Relaxed surfaces of Cd3Zn2HgSe4Te2 (P-4m2)

Miller indices refer to the conventional cell with roughly a = 4.3 Å, c = 18.2 Å. A slab's termination, or an adsorbate's site, needn't be the most stable one. Unless it was free, the lattice is the bulk crystal's, which may come from another functional.

A (001) slab (3 Cd, 1 Hg, 4 Se, 2 Te and 2 Zn atoms), relaxed in r2SCAN+rVV10 with the first 6 atoms held:
12
Lattice="4.3018 0 0 0 4.3018 0 0 0 30.9225" pbc="T T F"
Se 0 2.151 11.743
Cd 2.151 2.151 13.286
Se 2.151 0 14.818
Cd 0 0 16.35
Se 0 2.151 17.882
Cd 2.151 2.151 19.414
Hg 2.151 2.151 7.034
Te 2.151 0 8.942
Zn 0 0 10.471
Se 2.151 0 20.93
Zn 0 0 22.249
Te 0 2.151 23.758

A (100) slab (9 Cd, 3 Hg, 12 Se, 6 Te and 6 Zn atoms), relaxed in r2SCAN+rVV10 with the first 12 atoms held:
36
Lattice="4.3018 0 0 0 18.3201 0 0 0 25.1344" pbc="T T F"
Cd 0 0 11.492
Se 2.151 1.532 11.492
Zn 0 5.886 11.492
Te 2.151 7.382 11.492
Zn 0 12.434 11.492
Se 2.151 13.713 11.492
Cd 2.151 3.064 13.643
Se 0 4.607 13.643
Hg 2.151 9.16 13.643
Te 0 10.938 13.643
Cd 2.151 15.256 13.643
Se 0 16.788 13.643
Te 2.151 7.365 6.877
Se 2.151 1.659 6.997
Se 2.151 13.784 7.035
Zn 0 12.788 7.648
Cd 0 0.419 7.701
Zn 0 6.282 7.81
Hg 2.151 9.011 9.141
Cd 2.151 2.986 9.253
Cd 2.151 15.186 9.261
Te 0 10.845 9.359
Se 0 16.746 9.36
Se 0 4.538 9.462
Se 2.151 1.412 15.71
Zn 0 5.883 15.797
Te 2.151 7.417 15.837
Se 2.151 13.66 15.756
Zn 0 12.35 15.894
Cd 0 18.197 15.913
Cd 2.151 3.417 17.33
Hg 2.151 9.631 17.442
Cd 2.151 15.629 17.441
Se 0 4.692 17.914
Te 0 11.15 18.213
Se 0 16.861 18.162

A (116) slab (15 Cd, 5 Hg, 20 Se, 10 Te and 10 Zn atoms), relaxed in r2SCAN+rVV10:
60
Lattice="6.0836 0 0 0 25.8596 0 0 0 23.354" pbc="T T F"
Te 1.536 4.114 6.772
Te 1.414 8.931 7.148
Se 1.551 17.263 7.189
Se 1.751 12.848 7.274
Se 1.448 21.58 7.306
Se 1.28 25.826 7.419
Hg 2.607 6.497 7.631
Zn 2.513 1.966 7.841
Cd 2.794 15.125 7.899
Cd 2.725 19.436 7.943
Zn 2.887 10.875 7.993
Cd 2.656 23.732 8.043
Hg 0.143 4.355 9.18
Te 4.592 2.042 9.356
Cd 0.225 12.913 9.411
Cd 0.202 17.28 9.443
Te 4.657 6.665 9.507
Zn 0.183 8.769 9.455
Se 4.752 10.758 9.495
Se 4.797 15.094 9.545
Zn 6.068 25.722 9.491
Se 4.716 19.421 9.606
Cd 0.139 21.607 9.586
Se 4.608 23.725 9.74
Se 1.611 8.632 11.521
Zn 3.111 6.627 11.626
Cd 3.163 10.798 11.613
Hg 3.051 2.196 11.677
Te 1.504 4.531 11.682
Se 1.662 12.977 11.672
Cd 3.236 15.126 11.677
Se 1.662 17.274 11.682
Cd 3.163 19.454 11.741
Zn 3.111 23.624 11.728
Te 1.504 25.721 11.672
Se 1.611 21.619 11.833
Se 4.608 6.526 13.614
Se 4.716 10.83 13.748
Cd 0.139 8.644 13.768
Se 4.797 15.158 13.809
Te 4.657 23.586 13.847
Zn 6.068 4.529 13.863
Cd 0.202 12.971 13.911
Cd 0.225 17.338 13.943
Se 4.752 19.493 13.859
Zn 0.183 21.482 13.899
Te 4.592 2.349 13.998
Hg 0.143 0.037 14.174
Cd 2.656 6.519 15.311
Cd 2.725 10.816 15.411
Zn 2.887 19.376 15.361
Zn 2.513 2.425 15.513
Cd 2.794 15.126 15.455
Hg 2.607 23.754 15.723
Se 1.28 4.426 15.935
Se 1.448 8.671 16.048
Se 1.751 17.403 16.08
Se 1.551 12.988 16.165
Te 1.414 21.32 16.206
Te 1.536 0.277 16.582
